Relaxed surfaces of N5Mo8Pd4C (P-6m2)

Miller indices refer to the conventional cell with roughly a = 2.9 Å, c = 30.0 Å. A slab's termination, or an adsorbate's site, needn't be the most stable one. Unless it was free, the lattice is the bulk crystal's, which may come from another functional.

A (0001) slab (1 C, 8 Mo, 5 N and 4 Pd atoms), relaxed in r2SCAN with the first 12 atoms held:
18
Lattice="2.8607 0 0 -1.4304 2.4775 0 0 0 42.2745" pbc="T T F"
Mo 0 1.652 12.222
C 0 0 13.631
Mo 0 1.652 15.039
N 0 0 16.457
Mo 0 1.652 17.85
Pd 0 0 19.972
Pd 0 1.652 22.286
Mo 0 0 24.417
N 0 1.652 25.793
Mo 0 0 27.214
N 0 1.652 28.635
Mo 0 0 30.056
Pd 0 0 7.274
Mo 0 1.652 9.403
N 0 0 10.814
N 0 1.652 31.459
Mo 0 0 32.851
Pd 0 1.652 34.982
